Relaxed structures: Pnma Cr3C2(001) on Fm-3m NbN(100)

5 cells of Cr3C2(001) on 8 of NbN(100), with [1-10] along [011]; the film is strained by +2.6% and −0.1% in the plane and −0.9% along its normal. The learned potential PET-MAD placed the film on the substrate, for up to three pairs of terminations. DFT then relaxed up to 6 Å on each side of the interface, with the rest of the substrate held and the rest of the film rigid, and the same atoms of each slab alone.

The interface (40 C, 60 Cr, 48 N and 48 Nb atoms), relaxed in r2SCAN+rVV10:
196
Lattice="6.2286 0 0 0 12.4572 0 0 0 36" pbc="T T F"
N 0.008 0.002 6.57
N 3.122 0.002 6.57
N 0.008 3.116 6.57
N 3.122 3.116 6.57
N 0.008 6.23 6.57
N 3.122 6.23 6.57
N 0.008 9.345 6.57
N 3.122 9.345 6.57
Nb 1.563 1.558 6.846
Nb 4.677 1.558 6.846
Nb 1.563 4.672 6.846
Nb 4.677 4.672 6.846
Nb 1.563 7.786 6.846
Nb 4.677 7.786 6.846
Nb 1.563 10.9 6.846
Nb 4.677 10.9 6.846
Nb 0.001 0.001 8.768
Nb 3.115 0.001 8.768
Nb 0.001 3.116 8.768
Nb 3.115 3.116 8.768
Nb 0.001 6.23 8.768
Nb 3.115 6.23 8.768
Nb 0.001 9.344 8.768
Nb 3.115 9.344 8.768
N 1.558 1.559 8.956
N 4.673 1.559 8.956
N 1.558 4.673 8.956
N 4.673 4.673 8.956
N 1.558 7.788 8.956
N 4.673 7.788 8.956
N 1.558 10.902 8.956
N 4.673 10.902 8.956
N 0 0 11.121
N 3.114 0 11.121
Nb 1.557 1.557 11.121
Nb 4.671 1.557 11.121
N 0 3.114 11.121
N 3.114 3.114 11.121
Nb 1.557 4.671 11.121
Nb 4.671 4.671 11.121
N 0 6.229 11.121
N 3.114 6.229 11.121
Nb 1.557 7.786 11.121
Nb 4.671 7.786 11.121
N 0 9.343 11.121
N 3.114 9.343 11.121
Nb 1.557 10.9 11.121
Nb 4.671 10.9 11.121
N 1.4 1.539 13.247
N 4.87 1.574 13.179
N 1.372 7.784 13.211
Nb 3.14 0.185 13.293
Nb 3.136 2.959 13.305
N 1.719 4.694 13.278
N 4.546 4.669 13.28
Nb 3.114 6.391 13.288
N 4.821 7.811 13.316
Nb 3.077 9.179 13.32
Nb 6.211 9.524 13.315
N 1.736 10.925 13.27
N 4.485 10.895 13.262
Nb 0.001 12.272 13.29
Nb 0.037 3.277 13.361
Nb 0.006 6.106 13.472
Nb 4.577 1.573 15.295
Nb 1.588 1.593 15.389
Nb 4.715 7.718 15.433
Nb 1.685 7.778 15.382
Nb 1.489 10.904 15.413
Nb 4.8 10.894 15.389
N 0.002 0.075 15.501
N 3.107 3.188 15.521
Nb 1.425 4.616 15.452
Nb 4.714 4.771 15.458
N 0.031 9.239 15.477
N 3.11 12.418 15.511
N 6.157 3.079 15.646
N 3.081 6.173 15.556
N 3.192 9.373 15.552
N 0.075 6.278 15.785
N 4.629 1.515 17.399
N 1.688 7.886 17.483
N 1.588 1.506 17.597
N 1.534 11.026 17.635
Nb 3.094 2.97 17.737
N 1.429 4.415 17.714
N 4.513 4.665 17.663
Nb 0.087 9.483 17.65
N 4.739 10.947 17.68
Nb 6.208 0.167 17.777
Nb 3.385 6.482 17.832
Nb 3.181 12.419 17.797
Nb 3.075 9.482 17.889
Nb 5.952 3.124 17.989
Nb 0.518 6.241 18.151
N 4.887 7.896 18.419
Cr 2.272 1.447 19.633
Cr 3.962 4.289 19.702
Cr 4.902 11.125 19.721
Cr 1.267 11.272 19.673
Cr 1.395 3.855 19.77
C 5.838 4.668 19.947
Cr 5.065 6.561 20.017
Cr 3.769 8.588 20.012
Cr -0.001 8.864 20.002
C 2.011 9.483 20.029
Cr 6.088 1.217 20.105
C 4.132 2.288 20.096
Cr 2.527 6.217 20.097
C 3.064 12.088 20.065
C 0.775 7.063 20.172
C 1.152 2.264 21.179
C 6.085 12.078 21.17
C 2.429 4.681 21.259
C 4.811 9.693 21.253
Cr 4.219 0.652 21.366
Cr 5.509 3.161 21.364
C 3.616 7.179 21.397
Cr 0.544 5.572 21.506
Cr 1.791 8.132 21.501
Cr 2.996 10.581 21.45
Cr 2.976 2.843 21.747
Cr 1.675 0.321 21.795
Cr 0.415 10.316 21.857
Cr 4.226 5.331 21.986
Cr 5.493 7.784 22.017
C 4.997 1.812 22.928
C 3.759 11.789 22.948
C 0.021 4.282 22.977
C 1.262 6.803 23.035
C 2.533 9.308 23.014
Cr 0.835 2.343 23.216
Cr 5.792 12.323 23.23
Cr 2.06 4.832 23.297
Cr 4.562 9.852 23.286
Cr 3.273 7.354 23.353
Cr 3.323 1.102 23.766
Cr 4.573 3.551 23.788
Cr 5.802 6.07 23.816
Cr 0.835 8.603 23.814
Cr 2.078 11.086 23.787
C 1.264 0.574 24.023
C 2.527 3.038 24.031
C 3.781 5.527 24.069
C 5.017 8.051 24.09
C 0.042 10.543 24.053
Cr 5.414 1.612 25.213
Cr 0.431 4.104 25.213
Cr 1.677 6.595 25.213
Cr 2.922 9.087 25.213
Cr 4.168 11.578 25.213
Cr 1.731 1.896 25.579
Cr 2.976 4.388 25.579
Cr 4.222 6.879 25.579
Cr 5.468 9.37 25.579
Cr 0.485 11.862 25.579
C 3.568 0.978 25.81
C 4.814 3.469 25.81
C 6.06 5.96 25.81
C 1.077 8.452 25.81
C 2.323 10.943 25.81
C 0.606 0.9 26.921
C 1.852 3.392 26.921
C 3.097 5.883 26.921
C 4.343 8.374 26.921
C 5.589 10.866 26.921
Cr 3.674 2.48 27.174
Cr 4.919 4.971 27.174
Cr 6.165 7.463 27.174
Cr 1.182 9.954 27.174
Cr 2.428 12.445 27.174
Cr 4.944 0.29 27.331
Cr 6.19 2.781 27.331
Cr 1.207 5.273 27.331
Cr 2.453 7.764 27.331
Cr 3.698 10.256 27.331
C 2.733 1.394 28.761
C 3.979 3.885 28.761
C 5.225 6.377 28.761
C 0.242 8.868 28.761
C 1.488 11.36 28.761
Cr 0.75 0.827 28.906
Cr 1.995 3.319 28.906
Cr 3.241 5.81 28.906
Cr 4.487 8.302 28.906
Cr 5.732 10.793 28.906
Cr 4.615 2.009 29.243
Cr 5.86 4.5 29.243
Cr 0.878 6.992 29.243
Cr 2.123 9.483 29.243
Cr 3.369 11.974 29.243
C 5.22 0.148 29.423
C 0.237 2.639 29.423
C 1.483 5.131 29.423
C 2.729 7.622 29.423
C 3.974 10.114 29.423

The slab of Fm-3m NbN(100) alone (48 N and 48 Nb atoms), relaxed in r2SCAN+rVV10:
96
Lattice="6.2286 0 0 0 12.4572 0 0 0 25.6" pbc="T T F"
N 0.008 0.002 7.157
N 3.122 0.002 7.157
N 0.008 3.116 7.157
N 3.122 3.116 7.157
N 0.008 6.23 7.157
N 3.122 6.23 7.157
N 0.008 9.345 7.157
N 3.122 9.345 7.157
Nb 1.563 1.558 7.432
Nb 4.677 1.558 7.432
Nb 1.563 4.672 7.432
Nb 4.677 4.672 7.432
Nb 1.563 7.786 7.432
Nb 4.677 7.786 7.432
Nb 1.563 10.9 7.432
Nb 4.677 10.9 7.432
Nb 0.001 0.001 9.355
Nb 3.115 0.001 9.355
Nb 0.001 3.116 9.355
Nb 3.115 3.116 9.355
Nb 0.001 6.23 9.355
Nb 3.115 6.23 9.355
Nb 0.001 9.344 9.355
Nb 3.115 9.344 9.355
N 1.558 1.559 9.543
N 4.673 1.559 9.543
N 1.558 4.673 9.543
N 4.673 4.673 9.543
N 1.558 7.788 9.543
N 4.673 7.788 9.543
N 1.558 10.902 9.543
N 4.673 10.902 9.543
N 0 0 11.708
N 3.114 0 11.708
Nb 1.557 1.557 11.708
Nb 4.671 1.557 11.708
N 0 3.114 11.708
N 3.114 3.114 11.708
Nb 1.557 4.671 11.708
Nb 4.671 4.671 11.708
N 0 6.229 11.708
N 3.114 6.229 11.708
Nb 1.557 7.786 11.708
Nb 4.671 7.786 11.708
N 0 9.343 11.708
N 3.114 9.343 11.708
Nb 1.557 10.9 11.708
Nb 4.671 10.9 11.708
Nb 6.227 0.165 13.846
Nb 0.014 2.967 13.848
Nb 3.113 3.279 13.846
Nb 3.128 6.081 13.848
Nb 6.227 6.393 13.846
Nb 0.014 9.196 13.848
Nb 3.113 9.507 13.846
Nb 3.128 12.31 13.848
N 1.707 1.557 13.923
N 4.533 1.572 13.922
N 1.419 4.686 13.922
N 4.821 4.671 13.923
N 1.707 7.786 13.923
N 4.533 7.801 13.922
N 1.419 10.915 13.922
N 4.822 10.9 13.923
N 3.262 0.022 16.058
Nb 1.554 1.429 16.127
Nb 4.687 1.695 16.126
N 0.148 3.137 16.058
N 2.98 3.101 16.057
Nb 4.668 4.543 16.127
Nb 1.573 4.809 16.126
N 6.094 6.216 16.057
N 3.262 6.251 16.058
Nb 1.554 7.657 16.127
Nb 4.687 7.924 16.125
N 2.98 9.33 16.057
N 0.148 9.366 16.058
Nb 4.668 10.772 16.127
Nb 1.573 11.038 16.125
N 6.094 12.444 16.057
Nb 0.033 0.021 18.12
Nb 3.148 3.136 18.12
Nb 6.213 3.11 18.121
Nb 0.033 6.25 18.12
Nb 3.098 6.224 18.121
Nb 6.213 9.338 18.121
Nb 3.147 9.364 18.12
Nb 3.099 12.453 18.121
N 4.668 1.548 18.434
N 1.577 1.581 18.434
N 1.554 4.662 18.434
N 4.691 4.695 18.434
N 1.577 7.809 18.434
N 4.668 7.777 18.434
N 1.554 10.891 18.434
N 4.691 10.923 18.434

The strained slab of Pnma Cr3C2(001) alone (40 C and 60 Cr atoms), relaxed in r2SCAN+rVV10:
100
Lattice="6.2286 0 0 0 12.4572 0 0 0 23.04" pbc="T T F"
Cr 2.449 1.601 6.728
Cr 3.695 4.093 6.728
Cr 4.94 6.584 6.728
Cr 6.186 9.076 6.728
Cr 1.203 11.567 6.728
Cr 6.177 1.294 6.899
Cr 1.194 3.785 6.899
Cr 2.44 6.277 6.899
Cr 3.685 8.768 6.899
Cr 4.931 11.26 6.899
C 4.277 2.244 7.118
C 5.523 4.735 7.117
C 0.54 7.227 7.118
C 1.786 9.718 7.117
C 3.031 12.21 7.117
C 1.085 2.283 8.137
C 2.331 4.774 8.137
C 3.577 7.266 8.137
C 4.822 9.757 8.137
C 6.068 12.249 8.137
Cr 4.272 0.69 8.373
Cr 5.518 3.181 8.373
Cr 0.535 5.673 8.373
Cr 1.781 8.164 8.373
Cr 3.026 10.656 8.373
Cr 1.702 0.417 8.717
Cr 2.948 2.908 8.717
Cr 4.194 5.399 8.717
Cr 5.439 7.891 8.717
Cr 0.457 10.382 8.717
C 5.043 1.86 9.918
C 0.06 4.352 9.918
C 1.306 6.843 9.918
C 2.552 9.335 9.918
C 3.798 11.826 9.918
Cr 0.844 2.403 10.182
Cr 2.09 4.894 10.182
Cr 3.336 7.386 10.182
Cr 4.581 9.877 10.182
Cr 5.827 12.369 10.182
Cr 3.329 1.16 10.685
Cr 4.574 3.652 10.685
Cr 5.82 6.143 10.685
Cr 0.837 8.635 10.685
Cr 2.083 11.126 10.685
C 1.314 0.61 10.938
C 2.559 3.101 10.938
C 3.805 5.593 10.938
C 5.051 8.084 10.938
C 0.068 10.576 10.938
Cr 5.419 1.671 12.105
Cr 0.436 4.162 12.105
Cr 1.682 6.654 12.105
Cr 2.928 9.145 12.105
Cr 4.173 11.637 12.105
Cr 1.736 1.955 12.471
Cr 2.982 4.446 12.471
Cr 4.227 6.938 12.471
Cr 5.473 9.429 12.471
Cr 0.49 11.921 12.471
C 3.574 1.036 12.702
C 4.819 3.528 12.702
C 6.065 6.019 12.702
C 1.082 8.511 12.702
C 2.328 11.002 12.702
C 0.611 0.959 13.813
C 1.857 3.45 13.813
C 3.103 5.942 13.813
C 4.348 8.433 13.813
C 5.594 10.925 13.813
Cr 2.433 0.047 14.066
Cr 3.679 2.538 14.066
Cr 4.925 5.03 14.066
Cr 6.17 7.521 14.066
Cr 1.188 10.013 14.066
Cr 4.949 0.349 14.223
Cr 6.195 2.84 14.223
Cr 1.212 5.331 14.223
Cr 2.458 7.823 14.223
Cr 3.703 10.314 14.223
C 2.738 1.452 15.653
C 3.984 3.944 15.653
C 5.23 6.435 15.653
C 0.247 8.927 15.653
C 1.493 11.418 15.653
Cr 0.755 0.886 15.798
Cr 2 3.377 15.798
Cr 3.246 5.869 15.798
Cr 4.492 8.36 15.798
Cr 5.738 10.852 15.798
Cr 4.62 2.067 16.135
Cr 5.865 4.559 16.135
Cr 0.883 7.05 16.135
Cr 2.128 9.542 16.135
Cr 3.374 12.033 16.135
C 5.225 0.207 16.315
C 0.243 2.698 16.315
C 1.488 5.19 16.315
C 2.734 7.681 16.315
C 3.98 10.172 16.315

The interface (40 C, 60 Cr, 48 N and 48 Nb atoms), relaxed in r2SCAN+rVV10:
196
Lattice="6.2286 0 0 0 12.4572 0 0 0 38.4" pbc="T T F"
N 0.008 0.002 7.694
N 3.122 0.002 7.694
N 0.008 3.116 7.694
N 3.122 3.116 7.694
N 0.008 6.23 7.694
N 3.122 6.23 7.694
N 0.008 9.345 7.694
N 3.122 9.345 7.694
Nb 1.563 1.558 7.969
Nb 4.677 1.558 7.969
Nb 1.563 4.672 7.969
Nb 4.677 4.672 7.969
Nb 1.563 7.786 7.969
Nb 4.677 7.786 7.969
Nb 1.563 10.9 7.969
Nb 4.677 10.9 7.969
Nb 0.001 0.001 9.891
Nb 3.115 0.001 9.891
Nb 0.001 3.116 9.891
Nb 3.115 3.116 9.891
Nb 0.001 6.23 9.891
Nb 3.115 6.23 9.891
Nb 0.001 9.344 9.891
Nb 3.115 9.344 9.891
N 1.558 1.559 10.079
N 4.673 1.559 10.079
N 1.558 4.673 10.079
N 4.673 4.673 10.079
N 1.558 7.788 10.079
N 4.673 7.788 10.079
N 1.558 10.902 10.079
N 4.673 10.902 10.079
N 0 0 12.245
N 3.114 0 12.245
Nb 1.557 1.557 12.245
Nb 4.671 1.557 12.245
N 0 3.114 12.245
N 3.114 3.114 12.245
Nb 1.557 4.671 12.245
Nb 4.671 4.671 12.245
N 0 6.229 12.245
N 3.114 6.229 12.245
Nb 1.557 7.786 12.245
Nb 4.671 7.786 12.245
N 0 9.343 12.245
N 3.114 9.343 12.245
Nb 1.557 10.9 12.245
Nb 4.671 10.9 12.245
N 1.565 1.398 14.345
N 1.552 4.839 14.345
N 4.668 7.964 14.324
Nb 6.051 0.023 14.374
N 4.647 1.722 14.415
Nb 0.155 3.112 14.439
N 4.648 4.494 14.376
Nb 3.268 6.236 14.444
N 1.55 7.614 14.366
Nb 0.191 9.341 14.378
N 4.678 10.753 14.383
N 1.546 11.067 14.434
Nb 2.947 3.108 14.537
Nb 6.038 6.22 14.454
Nb 2.959 9.354 14.526
Nb 3.261 12.452 14.553
Nb 1.473 1.69 16.524
Nb 1.534 4.631 16.509
Nb 4.733 4.712 16.525
Nb 4.666 7.693 16.49
Nb 1.669 7.87 16.534
Nb 4.658 11.063 16.544
Nb 4.621 1.491 16.627
N 0 9.352 16.633
Nb 1.639 10.783 16.613
N 2.976 0.049 16.697
N 6.153 3.132 16.712
N 3.108 6.181 16.722
N 0.054 6.264 16.689
N 3.288 9.354 16.672
N 0.05 12.455 16.661
N 3.142 3.137 16.798
N 1.414 1.662 18.634
N 1.496 4.729 18.637
N 4.668 7.723 18.562
N 1.641 7.772 18.674
N 4.737 10.926 18.708
N 4.691 1.503 18.765
Nb 3.042 9.265 18.817
Nb 3.288 12.405 18.814
N 4.76 4.693 18.868
N 1.588 10.826 18.905
Nb 0.138 6.266 19.021
Nb 6.172 9.281 18.954
Nb 2.845 3.189 19.082
Nb 3.194 6.183 19.141
Nb 0.129 0 19.181
Nb 6.058 3.04 19.346
C 2.959 4.605 20.929
Cr 4.952 5.196 20.963
Cr 1.194 10.187 20.997
C 4.153 7.058 21.113
C 5.508 9.553 21.103
C 1.828 2.104 21.176
Cr 6.092 7.69 21.235
C 0.544 12.073 21.238
Cr 2.415 0.27 21.264
Cr 3.731 2.687 21.329
Cr 3.696 8.916 21.542
Cr 0.012 1.447 21.638
Cr 1.264 3.869 21.62
Cr 2.383 6.355 21.633
Cr 4.923 11.406 21.608
C 5.529 3.365 21.788
C 0.42 5.858 21.834
C 4.233 0.859 21.924
C 1.651 8.382 21.909
C 2.99 10.837 21.851
Cr 3.278 4.459 23.115
Cr 4.5 6.927 23.129
Cr 5.776 9.416 23.136
Cr 2.047 1.955 23.222
Cr 0.794 11.914 23.19
Cr 4.624 2.242 23.439
Cr 5.823 4.716 23.354
Cr 0.825 7.239 23.403
Cr 2.096 9.704 23.36
Cr 3.331 12.194 23.404
C 1.431 3.817 23.645
C 3.933 8.789 23.627
C 5.179 11.281 23.639
C 0.212 1.317 23.688
C 2.664 6.308 23.662
C 3.428 1.261 24.735
C 4.675 3.772 24.724
C 5.904 6.23 24.716
C 0.928 8.739 24.733
C 2.176 11.221 24.736
Cr 5.261 0.332 24.985
Cr 0.278 2.856 24.978
Cr 1.516 5.32 24.972
Cr 2.769 7.831 24.969
Cr 4.02 10.298 24.966
Cr 1.571 0.623 25.304
Cr 2.835 3.138 25.295
Cr 4.058 5.616 25.279
Cr 5.309 8.096 25.278
Cr 0.325 10.583 25.289
C 5.691 1.685 26.5
C 0.709 4.176 26.5
C 1.954 6.667 26.5
C 3.2 9.159 26.5
C 4.446 11.65 26.5
Cr 3.65 1.147 26.747
Cr 4.896 3.639 26.747
Cr 6.141 6.13 26.747
Cr 1.159 8.622 26.747
Cr 2.404 11.113 26.747
Cr 1.195 2.374 27.25
Cr 2.441 4.866 27.25
Cr 3.687 7.357 27.25
Cr 4.932 9.849 27.25
Cr 6.178 12.34 27.25
C 1.96 0.434 27.515
C 3.206 2.925 27.515
C 4.452 5.417 27.515
C 5.697 7.908 27.515
C 0.715 10.4 27.515
Cr 5.28 1.892 28.695
Cr 0.297 4.383 28.695
Cr 1.542 6.875 28.695
Cr 2.788 9.366 28.695
Cr 4.034 11.858 28.695
Cr 2.731 1.608 29.107
Cr 3.977 4.1 29.107
Cr 5.222 6.591 29.107
Cr 0.239 9.082 29.107
Cr 1.485 11.574 29.107
C 5.915 0.014 29.279
C 0.932 2.506 29.279
C 2.178 4.997 29.279
C 3.424 7.489 29.279
C 4.669 9.98 29.279
C 2.723 0.053 30.312
C 3.969 2.544 30.312
C 5.215 5.035 30.312
C 0.232 7.527 30.312
C 1.478 10.018 30.312
Cr 0.796 1.017 30.552
Cr 2.042 3.508 30.552
Cr 3.287 6 30.552
Cr 4.533 8.491 30.552
Cr 5.779 10.982 30.552
Cr 4.551 0.691 30.704
Cr 5.797 3.183 30.704
Cr 0.814 5.674 30.704
Cr 2.06 8.166 30.704
Cr 3.306 10.657 30.704

The strained slab of Pnma Cr3C2(001) alone (40 C and 60 Cr atoms), relaxed in r2SCAN+rVV10:
100
Lattice="6.2286 0 0 0 12.4572 0 0 0 23.04" pbc="T T F"
C 1.849 2.141 6.767
C 3.095 4.633 6.767
C 4.341 7.124 6.767
C 5.586 9.616 6.767
C 0.604 12.107 6.767
Cr 2.434 0.293 6.906
Cr 3.68 2.784 6.906
Cr 4.926 5.275 6.906
Cr 6.171 7.767 6.906
Cr 1.188 10.258 6.906
Cr 0.073 1.473 7.241
Cr 1.319 3.964 7.242
Cr 2.564 6.456 7.241
Cr 3.81 8.947 7.242
Cr 5.056 11.438 7.242
C 4.328 0.902 7.423
C 5.574 3.393 7.423
C 0.591 5.885 7.423
C 1.836 8.376 7.423
C 3.082 10.868 7.423
Cr 2.088 2.021 8.821
Cr 3.334 4.512 8.821
Cr 4.58 7.003 8.821
Cr 5.825 9.495 8.821
Cr 0.842 11.986 8.821
Cr 4.62 2.313 8.978
Cr 5.866 4.804 8.978
Cr 0.883 7.296 8.978
Cr 2.128 9.787 8.978
Cr 3.374 12.279 8.978
C 0.22 1.398 9.247
C 1.466 3.889 9.247
C 2.712 6.381 9.247
C 3.957 8.872 9.247
C 5.203 11.363 9.247
C 3.481 1.325 10.335
C 4.727 3.817 10.335
C 5.973 6.308 10.335
C 0.99 8.799 10.335
C 2.236 11.291 10.335
Cr 5.319 0.406 10.581
Cr 0.336 2.898 10.581
Cr 1.581 5.389 10.581
Cr 2.827 7.881 10.581
Cr 4.073 10.372 10.581
Cr 1.634 0.693 10.922
Cr 2.879 3.184 10.923
Cr 4.125 5.675 10.922
Cr 5.371 8.167 10.922
Cr 0.388 10.658 10.922
C 5.751 1.746 12.109
C 0.768 4.238 12.109
C 2.014 6.729 12.109
C 3.26 9.221 12.109
C 4.505 11.712 12.109
Cr 3.71 1.209 12.356
Cr 4.955 3.701 12.356
Cr 6.201 6.192 12.356
Cr 1.218 8.684 12.356
Cr 2.464 11.175 12.356
Cr 1.255 2.436 12.859
Cr 2.501 4.928 12.859
Cr 3.746 7.419 12.859
Cr 4.992 9.911 12.859
Cr 0.009 12.402 12.859
C 2.02 0.496 13.124
C 3.266 2.987 13.124
C 4.511 5.479 13.124
C 5.757 7.97 13.124
C 0.774 10.462 13.124
Cr 5.339 1.954 14.304
Cr 0.356 4.445 14.304
Cr 1.602 6.937 14.304
Cr 2.848 9.428 14.304
Cr 4.094 11.92 14.304
Cr 2.791 1.67 14.716
Cr 4.037 4.162 14.716
Cr 5.282 6.653 14.716
Cr 0.299 9.144 14.716
Cr 1.545 11.636 14.716
C 5.975 0.076 14.888
C 0.992 2.568 14.888
C 2.238 5.059 14.888
C 3.483 7.551 14.888
C 4.729 10.042 14.888
C 2.783 0.115 15.921
C 4.029 2.606 15.921
C 5.275 5.098 15.921
C 0.292 7.589 15.921
C 1.538 10.08 15.921
Cr 0.856 1.079 16.161
Cr 2.102 3.57 16.161
Cr 3.347 6.062 16.161
Cr 4.593 8.553 16.161
Cr 5.839 11.044 16.161
Cr 4.611 0.753 16.313
Cr 5.857 3.245 16.313
Cr 0.874 5.736 16.313
Cr 2.12 8.228 16.313
Cr 3.365 10.719 16.313
